Relaxed point defects in AgInSe2 (P-4m2)

Each is one defect in a periodic cell, named by the atoms that it adds and removes. Nearby atoms may have rearranged, and its site needn't be the most stable one. Unless it was free, the lattice is the bulk crystal's, which may come from another functional.

Ag in place of one In atom (Ag13In11Se24, charge -2), relaxed in r2SCAN:
48
Lattice="-4.2128 -8.4255 -6.3135 4.2128 -8.4255 6.3135 -8.4255 4.2128 6.3135" pbc="T T T"
In -6.274 -6.33 -3.074
Se -4.179 -10.537 -1.618
Se -8.453 -6.316 -1.607
Se -4.223 -6.312 -1.586
Ag -8.426 -8.419 0.007
Ag -4.255 -8.385 -0.036
Ag -12.61 -4.239 0.04
Ag -8.438 -4.238 0.045
Ag -4.25 -4.229 -0.044
Ag 0.015 -12.6 0.051
Se -2.138 -12.661 1.615
Se -6.321 -8.439 1.635
Se -2.116 -8.437 1.577
Se -10.531 -4.224 1.576
Se -6.3 -4.186 1.632
Se -2.105 -4.194 1.567
Se -2.118 0.015 1.608
In -2.101 -10.541 3.15
In -10.517 -6.265 3.069
In -2.101 -6.309 3.107
In -2.072 -2.1 3.145
In -6.323 -10.537 3.205
In -6.334 -6.299 3.163
Ag -10.525 -2.121 3.164
In -6.363 -2.106 3.255
Se -8.438 -10.528 4.748
Se -4.194 -10.53 4.734
Se 0.016 -10.516 4.682
Se -8.443 -6.332 4.696
Se -4.19 -6.321 4.688
Se -0.01 -6.312 4.697
Se -8.417 -2.095 4.734
Se -4.159 -2.104 4.713
Se -8.46 2.128 4.687
Ag 0.003 -8.429 6.302
Ag -8.412 -4.187 6.261
Ag -4.235 -4.214 6.313
Ag -0.021 -4.2 6.314
Ag -8.399 -0.008 6.268
Ag -4.228 -8.394 6.361
Se -6.321 -8.433 7.884
Se -2.087 -8.449 7.93
Se -6.335 -4.198 7.919
Se -2.125 -4.21 7.937
Se -6.324 -0.024 7.921
In -6.315 -6.388 9.373
In -2.13 -6.344 9.479
In -6.304 -2.111 9.472

Ag in place of one In atom (Ag13In11Se24, charge -1, atomic moments summing to 0.8 μB), relaxed in r2SCAN:
48
Lattice="-4.2128 -8.4255 -6.3135 4.2128 -8.4255 6.3135 -8.4255 4.2128 6.3135" pbc="T T T"
In -6.279 -6.323 -3.09
Se -4.195 -10.521 -1.613
Se -8.441 -6.315 -1.595
Se -4.207 -6.313 -1.605
Ag -4.252 -8.381 -0.034
Ag -12.605 -4.244 0.016
Ag -8.436 -4.229 0.032
Ag -4.252 -4.249 -0.035
Se -2.126 -12.657 1.604
Se -6.329 -8.432 1.635
Se -2.114 -8.436 1.575
Se -10.531 -4.203 1.564
Se -6.315 -4.186 1.635
Se -2.104 -4.206 1.565
Se -2.108 0.016 1.601
In -2.107 -10.543 3.146
In -10.531 -6.253 3.087
In -2.105 -6.314 3.116
In -2.086 -2.1 3.135
In -6.321 -10.535 3.2
In -6.322 -6.301 3.164
In 2.104 -6.32 3.163
Ag -10.521 -2.122 3.154
In -6.343 -2.098 3.238
Se -8.447 -10.524 4.747
Se -4.195 -10.524 4.732
Se 0.005 -10.536 4.699
Se -8.442 -6.309 4.713
Se -4.193 -6.319 4.703
Se -0.017 -6.312 4.708
Se -8.427 -2.103 4.723
Se -4.165 -2.109 4.72
Se -8.445 2.102 4.703
Ag -8.398 -8.379 6.345
Ag 0.008 -8.433 6.303
Ag -8.407 -4.179 6.269
Ag -4.236 -4.214 6.318
Ag -0.016 -4.195 6.312
Ag -8.393 -0.027 6.267
Ag -4.216 0 6.319
Ag -4.229 -8.396 6.352
Se -6.321 -8.45 7.881
Se -2.092 -8.441 7.93
Se -6.336 -4.215 7.93
Se -2.125 -4.207 7.936
Se -6.325 -0.007 7.926
In -6.326 -6.398 9.405
In -2.108 -6.334 9.475

In in place of one Se atom (Ag12In13Se23, charge +3), relaxed in r2SCAN:
48
Lattice="-4.2128 -8.4255 -6.3135 4.2128 -8.4255 6.3135 -8.4255 4.2128 6.3135" pbc="T T T"
In -6.864 -6.336 -3.633
Se -4.147 -10.272 -1.625
Se -8.501 -6.319 -1.641
In -5.328 -6.32 -0.577
Ag -0.147 -12.663 -0.119
Ag -8.47 -4.177 -0.08
Ag -4.187 -8.75 0.483
Ag -4.207 -3.882 0.494
Se -2.179 -12.567 1.511
Se -10.614 -4.248 1.49
Se -2.148 -0.094 1.497
Se -6.442 -8.369 1.67
Se -1.962 -8.415 1.672
Se -6.456 -4.24 1.709
Se -1.979 -4.234 1.676
In -9.839 -2.095 2.614
In 2.097 -10.533 3.146
In -10.457 -6.305 3.131
In 2.071 -6.315 3.143
In -6.331 -10.593 3.173
In -2.141 -10.541 3.199
In -2.063 -2.103 3.207
In -6.129 -2.044 3.228
In -6.288 -6.328 3.343
In -2.1 -6.329 3.261
Se -0.013 -10.794 4.697
Se -8.447 -10.527 4.667
Se -4.232 -10.465 4.731
Se -8.325 -2.062 4.671
Se -8.467 2.089 4.703
Se -4.177 -6.359 4.826
Se -8.449 -6.279 4.77
Se 0.026 -6.32 4.783
Se -4.103 -2.177 4.812
Ag -0.026 -8.598 6.096
Ag -0.023 -4.044 6.082
Ag 4.131 -8.4 6.19
Ag -8.38 -4.143 6.25
Ag -8.373 0.012 6.289
Ag -4.261 0.005 6.256
Ag -4.246 -8.47 6.495
Ag -4.214 -4.279 6.454
Se -6.494 -8.394 7.838
Se -2.023 -8.446 7.891
Se -6.368 -4.217 7.929
Se -2.018 -4.209 7.874
Se -6.324 0.013 7.917
In -2.246 -6.31 9.394

In in place of one Se atom (Ag12In13Se23, charge -1), relaxed in r2SCAN:
48
Lattice="-4.2128 -8.4255 -6.3135 4.2128 -8.4255 6.3135 -8.4255 4.2128 6.3135" pbc="T T T"
Ag -4.215 -8.428 -6.125
In -6.222 -6.318 -3.071
In -2.31 -6.321 -3.027
Se -8.571 -6.377 -1.705
Se -4.183 -10.255 -1.598
In -4.29 -6.316 -0.992
Ag -8.469 -4.268 -0.199
Ag -0.055 -12.653 0.132
Ag -4.179 -8.632 0.504
Ag -4.142 -3.991 0.498
Se -2.274 -12.662 1.514
Se -2.24 0.009 1.534
Se -6.503 -8.467 1.609
Se -10.435 -4.188 1.565
Se -6.463 -4.187 1.598
Se -1.911 -8.462 1.684
Se -1.874 -4.168 1.669
In -2.144 -10.648 3.122
In 2.067 -10.59 3.104
In -6.353 -6.318 3.124
In -10.497 -6.244 3.121
In -6.314 -2.065 3.149
In -2.083 -2.003 3.14
In -6.42 -10.578 3.177
In -2.093 -6.308 3.173
In 2.077 -6.319 3.223
Se -0.035 -10.806 4.704
Se -4.258 -10.498 4.66
Se -8.427 -6.386 4.721
Se -4.238 -6.313 4.662
Se -4.186 -2.168 4.68
Se -8.37 -2.061 4.661
Se -8.506 2.219 4.679
Se -8.473 -10.555 4.789
Se -0.028 -6.312 4.798
Ag -0.035 -8.604 6.139
Ag -8.36 -4.188 6.135
Ag -8.292 0.064 6.146
Ag -0.102 -4.026 6.16
Ag -4.387 -0.022 6.214
Ag -4.206 -8.408 6.292
Ag -4.326 -4.242 6.344
Se -2.097 -8.432 7.849
Se -6.292 -8.44 7.868
Se -2.166 -4.2 7.864
Se -6.412 -4.199 7.959
Se -6.365 0.001 7.983
In -2.208 -6.326 9.415

In in place of one Se atom (Ag12In13Se23, charge +2, atomic moments summing to 0.6 μB), relaxed in r2SCAN:
48
Lattice="-4.2128 -8.4255 -6.3135 4.2128 -8.4255 6.3135 -8.4255 4.2128 6.3135" pbc="T T T"
In -6.365 -6.333 -3.214
Se -4.162 -10.326 -1.624
Se -8.485 -6.288 -1.616
In -4.631 -6.353 -0.765
Ag -0.279 -12.642 -0.117
Ag -8.584 -4.165 -0.059
Ag -4.189 -8.804 0.481
Ag -4.222 -3.875 0.452
Se -10.703 -4.223 1.523
Se -2.252 -12.631 1.566
Se -6.466 -8.41 1.619
Se -2.254 -0.03 1.556
Se -1.957 -8.431 1.669
Se -6.483 -4.202 1.661
Se -1.996 -4.228 1.675
In -9.802 -2.075 2.562
In -10.465 -6.3 3.134
In -6.356 -10.566 3.174
In -2.132 -10.585 3.165
In -6.293 -6.33 3.228
In 2.071 -6.31 3.169
In -6.141 -2.06 3.21
In -2.078 -2.064 3.167
In -2.112 -6.335 3.253
Se -0.002 -10.738 4.698
Se -8.46 -10.546 4.711
Se -4.234 -10.472 4.708
Se -8.424 -6.285 4.729
Se -8.344 -2.022 4.667
Se -8.424 2.102 4.66
Se -4.217 -6.408 4.784
Se 0.005 -6.299 4.785
Se -4.115 -2.198 4.793
Ag -0.083 -8.555 6.13
Ag 3.983 -8.451 6.24
Ag -8.391 -4.141 6.207
Ag -0.091 -4.057 6.172
Ag -4.295 0.011 6.191
Ag -8.366 0.082 6.319
Ag -4.273 -4.326 6.392
Ag -4.326 -8.522 6.513
Se -6.576 -8.389 7.842
Se -2.089 -8.449 7.887
Se -6.394 -4.202 7.93
Se -2.111 -4.192 7.876
Se -6.308 0.007 7.929
In -2.112 -6.304 9.41
In -6.306 -6.314 9.457

In in place of one Ag atom (Ag11In13Se24, charge +2), loosely relaxed in r2SCAN:
48
Lattice="-4.2128 -8.4255 -6.3135 4.2128 -8.4255 6.3135 -8.4255 4.2128 6.3135" pbc="T T T"
In -6.268 -6.245 -3.157
In -2.126 -10.62 -3.126
In -2.11 -6.244 -3.128
Se -4.223 -10.491 -1.601
Se -8.376 -6.364 -1.619
Se -4.201 -6.352 -1.592
Ag -8.409 -4.24 -0.081
Ag -4.276 -4.25 0.02
Ag 0.007 -4.259 0.047
In -12.632 -4.213 0
Ag 0.029 -12.582 0.068
Ag -4.23 -8.425 0.069
Se -2.105 -0.006 1.541
Se -2.129 -12.621 1.57
Se -6.351 -8.442 1.624
Se -2.086 -8.432 1.585
Se -10.531 -4.22 1.559
Se -6.379 -4.223 1.593
Se -2.134 -4.247 1.563
In -6.237 -10.545 3.148
In -2.098 -10.519 3.145
In 2.036 -10.503 3.143
In 2.021 -6.359 3.147
In -2.128 -6.342 3.148
In -6.315 -2.113 3.133
In -6.32 -6.319 3.159
In -2.089 -2.203 3.154
Se -0.009 -10.567 4.734
Se -4.186 -10.519 4.733
Se -8.44 -6.324 4.706
Se -4.22 -6.31 4.708
Se -0.028 -6.287 4.729
Se -8.418 -2.101 4.699
Se -4.198 -2.078 4.67
Se -8.425 -10.531 4.766
Se -8.406 2.112 4.753
Ag -4.22 -4.182 6.247
Ag -4.158 -8.401 6.294
Ag -0.04 -8.424 6.251
Ag -8.413 -4.21 6.297
Ag -0.043 -4.171 6.311
Ag -4.197 -0.024 6.309
Se -6.26 -8.394 7.912
Se -2.089 -8.41 7.918
Se -6.297 -4.215 7.896
Se -2.151 -4.2 7.904
Se -6.292 -0.044 7.913
In -2.017 -6.294 9.431

In in place of one Ag atom (Ag11In13Se24, charge +1, atomic moments summing to 0.7 μB), relaxed in r2SCAN:
48
Lattice="-4.2128 -8.4255 -6.3135 4.2128 -8.4255 6.3135 -8.4255 4.2128 6.3135" pbc="T T T"
In -2.098 -10.599 -3.114
In -6.291 -6.258 -3.144
In -2.087 -6.258 -3.114
Se -4.217 -10.494 -1.609
Se -8.406 -6.348 -1.609
Se -4.199 -6.342 -1.598
Ag -8.428 -4.227 -0.073
Ag -4.255 -12.59 -0.004
Ag -4.278 -4.251 0.024
In -12.629 -4.217 -0.004
Ag -0.003 -4.235 0.05
Ag 0.023 -12.608 0.072
Ag -4.218 -8.424 0.054
Se -2.133 -12.628 1.578
Se -6.337 -8.417 1.604
Se -2.084 -8.432 1.587
Se -10.501 -4.215 1.616
Se -6.381 -4.219 1.596
Se -2.139 -4.24 1.575
Se -2.136 -0.006 1.588
In -6.253 -10.526 3.133
In -2.1 -10.525 3.145
In 2.048 -10.53 3.125
In -2.125 -6.339 3.148
In 2.035 -6.337 3.134
In -6.316 -2.111 3.135
In -6.32 -6.315 3.16
In -2.108 -2.186 3.167
Se -0.004 -10.576 4.72
Se -8.427 -10.499 4.712
Se -4.194 -10.516 4.72
Se -8.415 -6.337 4.728
Se -4.219 -6.313 4.708
Se -0.022 -6.283 4.72
Se -8.398 -2.089 4.719
Se -4.219 -2.092 4.692
Se -8.412 2.076 4.697
Ag -0.014 -8.429 6.231
Ag -4.156 -8.404 6.296
Ag -8.411 -4.211 6.294
Ag -4.224 -4.194 6.266
Ag -4.202 -0.021 6.31
Se -6.266 -8.427 7.903
Se -2.071 -8.433 7.894
Se -6.308 -4.217 7.907
Se -2.145 -4.204 7.909
Se -6.304 -0.012 7.91
In -2.036 -6.32 9.421

One Ag vacancy (Ag23In24Se48, charge -1), relaxed in r2SCAN:
95
Lattice="0 -8.4255 12.6271 8.4255 -12.6383 0 8.4255 12.6383 0" pbc="T T T"
Ag 8.426 -0.002 0.02
Ag 4.069 -0.003 0.111
Ag 12.787 -0.006 0.127
Se 1.888 -0.002 1.531
Se 14.969 0.001 1.539
Se 6.354 -8.45 1.588
Se 10.496 -8.448 1.584
Se 6.314 -4.221 1.597
Se 10.538 -4.221 1.598
Se 6.292 -0.005 1.591
Se 10.559 -0.004 1.594
Se 6.313 4.217 1.594
Se 10.538 4.216 1.594
Se 6.352 8.446 1.59
Se 10.498 8.444 1.587
In 6.329 -10.594 3.12
In 10.51 -10.595 3.111
In 6.322 -6.348 3.136
In 10.53 -6.348 3.135
In 2.091 -2.046 3.114
In 14.763 -2.045 3.119
In 6.304 2.106 3.15
In 6.327 6.343 3.135
In 10.526 6.343 3.135
In 6.31 -2.111 3.153
In 10.542 -2.111 3.155
In 10.534 2.108 3.152
Se 8.429 -14.756 4.717
Se 8.423 -10.516 4.714
Se 4.212 -6.322 4.696
Se 8.426 -6.323 4.706
Se 12.639 -6.322 4.696
Se 4.196 -2.107 4.699
Se 8.426 -2.11 4.709
Se 12.656 -2.108 4.702
Se 4.19 2.106 4.693
Se 8.419 2.108 4.705
Se 12.649 2.107 4.698
Se 8.426 6.31 4.708
Ag 8.425 -12.636 6.3
Ag 4.219 -8.425 6.31
Ag 8.427 -8.427 6.325
Ag 12.63 -8.429 6.306
Ag 4.207 -4.219 6.306
Ag 8.428 -4.224 6.316
Ag 12.643 -4.22 6.308
Ag 4.209 0.001 6.305
Ag 8.422 0 6.313
Ag 12.638 -0.001 6.309
Ag 8.422 4.21 6.326
Ag 8.427 8.419 6.313
Se 6.321 -12.639 7.925
Se 10.529 -12.637 7.927
Se 2.121 -8.428 7.914
Se 6.322 -8.427 7.93
Se 10.531 -8.427 7.931
Se 14.727 -8.429 7.913
Se 2.108 -4.23 7.932
Se 6.317 -4.213 7.925
Se 10.538 -4.215 7.928
Se 14.747 -4.232 7.932
Se 6.316 0.017 7.93
Se 10.53 0.015 7.93
In 6.321 -14.754 9.471
In 10.531 -14.753 9.471
In 6.297 -10.534 9.493
In 10.556 -10.534 9.495
In 2.049 -6.335 9.509
In 6.302 -6.321 9.492
In 10.56 -6.324 9.495
In 14.811 -6.337 9.509
In 6.323 -2.095 9.471
In 10.529 -2.096 9.472
In 6.382 2.121 9.51
In 10.469 2.121 9.509
Se 8.425 -14.785 11.038
Se 4.192 -10.501 11.041
Se 8.425 -10.535 11.036
Se 12.66 -10.497 11.043
Se 4.197 -6.352 11.041
Se 12.663 -6.357 11.044
Se 8.429 -6.318 11.036
Se 4.214 -2.104 11.033
Se 8.425 -2.064 11.041
Se 12.637 -2.108 11.033
Se 8.429 -19.198 11.091
Se 8.426 2.348 11.095
Ag 8.424 -17.01 12.502
Ag 8.423 0.161 12.509
Ag 8.426 -12.662 12.617
Ag 4.193 -12.623 12.622
Ag 12.657 -12.62 12.623
Ag 4.192 -4.23 12.62
Ag 8.425 -4.194 12.614
Ag 12.661 -4.236 12.621
